Relaxed structures: Y4S3O4

In Y4S3O4, one O atom in 12 (site 2 of 3) was replaced by N, F or As. All runs used one cell of 33 atoms, in which the atoms and the lattice relaxed.

N substituting for O (site 2 of 3) in Y4S3O4 (Amm2), 1 in 12, spin-polarized, relaxed in r2SCAN:
{"group": "Amm2", "cell": {"a": 8.156, "b": 11.315, "c": 12.2}, "sites": [["N", "2b", 0.5, 0, 0.6185], ["O", "2a", 0, 0, 0.5908], ["O", "4c", 0.2446, 0, 0.0847], ["O", "4d", 0, 0.1657, 0.0922], ["O", "4e", 0.5, 0.1653, 0.121], ["O", "8f", 0.2428, 0.1687, 0.585], ["S", "2a", 0, 0, 0.3172], ["S", "4c", 0.3696, 0, 0.3504], ["S", "4d", 0, 0.1673, 0.8178], ["S", "8f", 0.3692, 0.1667, 0.8519], ["Y", "2a", 0, 0, 0.9996], ["Y", "2b", 0.5, 0, 0.0191], ["Y", "4c", 0.2388, 0, 0.6843], ["Y", "4d", 0, 0.1668, 0.5002], ["Y", "4e", 0.5, 0.1662, 0.5191], ["Y", "8f", 0.2354, 0.1666, 0.1852]]}

N substituting for O (site 2 of 3) in Y4S3O4 (Amm2), 1 in 12, spin-polarized, relaxed in PBEsol:
{"group": "Amm2", "cell": {"a": 8.062, "b": 11.225, "c": 12.12}, "sites": [["N", "2b", 0.5, 0, 0.6198], ["O", "2a", 0, 0, 0.5894], ["O", "4c", 0.2444, 0, 0.0847], ["O", "4d", 0, 0.1653, 0.0919], ["O", "4e", 0.5, 0.1652, 0.1212], ["O", "8f", 0.2421, 0.1694, 0.5852], ["S", "2a", 0, 0, 0.3167], ["S", "4c", 0.367, 0, 0.351], ["S", "4d", 0, 0.1679, 0.8175], ["S", "8f", 0.3668, 0.1668, 0.8522], ["Y", "2a", 0, 0, 0.9988], ["Y", "2b", 0.5, 0, 0.0184], ["Y", "4c", 0.2397, 0, 0.6838], ["Y", "4d", 0, 0.167, 0.4995], ["Y", "4e", 0.5, 0.1646, 0.5198], ["Y", "8f", 0.2355, 0.1665, 0.1854]]}

F substituting for O (site 2 of 3) in Y4S3O4 (Amm2), 1 in 12, spin-polarized, relaxed in r2SCAN:
{"group": "Amm2", "cell": {"a": 8.233, "b": 11.268, "c": 11.989}, "sites": [["F", "2b", 0.5, 0, 0.6212], ["O", "2a", 0, 0, 0.5946], ["O", "4c", 0.2452, 0, 0.0861], ["O", "4d", 0, 0.1687, 0.0932], ["O", "4e", 0.5, 0.1667, 0.1177], ["O", "8f", 0.2496, 0.1625, 0.5839], ["S", "2a", 0, 0, 0.318], ["S", "4c", 0.3695, 0, 0.3524], ["S", "4d", 0, 0.1648, 0.8153], ["S", "8f", 0.3499, 0.1657, 0.8542], ["Y", "2a", 0, 0, 0.0013], ["Y", "2b", 0.5, 0, 0.0124], ["Y", "4c", 0.2258, 0, 0.6927], ["Y", "4d", 0, 0.1664, 0.4991], ["Y", "4e", 0.5, 0.1765, 0.5081], ["Y", "8f", 0.2382, 0.1684, 0.1859]]}

F substituting for O (site 2 of 3) in Y4S3O4 (Amm2), 1 in 12, spin-polarized, relaxed in PBEsol:
{"group": "Amm2", "cell": {"a": 8.126, "b": 11.19, "c": 11.883}, "sites": [["F", "2b", 0.5, 0, 0.6215], ["O", "2a", 0, 0, 0.5942], ["O", "4c", 0.2451, 0, 0.0863], ["O", "4d", 0, 0.1685, 0.0928], ["O", "4e", 0.5, 0.1667, 0.1179], ["O", "8f", 0.2494, 0.1625, 0.5841], ["S", "2a", 0, 0, 0.3173], ["S", "4c", 0.3665, 0, 0.3526], ["S", "4d", 0, 0.1652, 0.8146], ["S", "8f", 0.3476, 0.1658, 0.8549], ["Y", "2a", 0, 0, 0.0004], ["Y", "2b", 0.5, 0, 0.0115], ["Y", "4c", 0.2263, 0, 0.6932], ["Y", "4d", 0, 0.1665, 0.4986], ["Y", "4e", 0.5, 0.1765, 0.507], ["Y", "8f", 0.2384, 0.1684, 0.1865]]}

As substituting for O (site 2 of 3) in Y4S3O4 (Amm2), 1 in 12, spin-polarized, relaxed in r2SCAN:
{"group": "Amm2", "cell": {"a": 8.364, "b": 11.382, "c": 12.2}, "sites": [["As", "2b", 0.5, 0, 0.6618], ["O", "2a", 0, 0, 0.5823], ["O", "4c", 0.2463, 0, 0.0815], ["O", "4d", 0, 0.1655, 0.0939], ["O", "4e", 0.5, 0.1654, 0.1158], ["O", "8f", 0.2401, 0.1696, 0.5836], ["S", "2a", 0, 0, 0.315], ["S", "4c", 0.3716, 0, 0.3483], ["S", "4d", 0, 0.1638, 0.8191], ["S", "8f", 0.3714, 0.1694, 0.8516], ["Y", "2a", 0, 0, 0.0046], ["Y", "2b", 0.5, 0, 0.0153], ["Y", "4c", 0.1974, 0, 0.6971], ["Y", "4d", 0, 0.1693, 0.4979], ["Y", "4e", 0.5, 0.1749, 0.5092], ["Y", "8f", 0.238, 0.1661, 0.1818]]}

As substituting for O (site 2 of 3) in Y4S3O4 (Amm2), 1 in 12, spin-polarized, relaxed in PBEsol (doubtful):
{"group": "Amm2", "cell": {"a": 8.284, "b": 11.282, "c": 12.026}, "sites": [["As", "2b", 0.5, 0, 0.6677], ["O", "2a", 0, 0, 0.5794], ["O", "4c", 0.2461, 0, 0.0816], ["O", "4d", 0, 0.1655, 0.0936], ["O", "4e", 0.5, 0.1651, 0.1175], ["O", "8f", 0.2397, 0.1695, 0.5825], ["S", "2a", 0, 0, 0.3133], ["S", "4c", 0.3694, 0, 0.3506], ["S", "4d", 0, 0.1645, 0.8178], ["S", "8f", 0.3695, 0.168, 0.8506], ["Y", "2a", 0, 0, 0.0037], ["Y", "2b", 0.5, 0, 0.0149], ["Y", "4c", 0.1964, 0, 0.6964], ["Y", "4d", 0, 0.1697, 0.4961], ["Y", "4e", 0.5, 0.1742, 0.5113], ["Y", "8f", 0.2375, 0.1662, 0.1828]]}
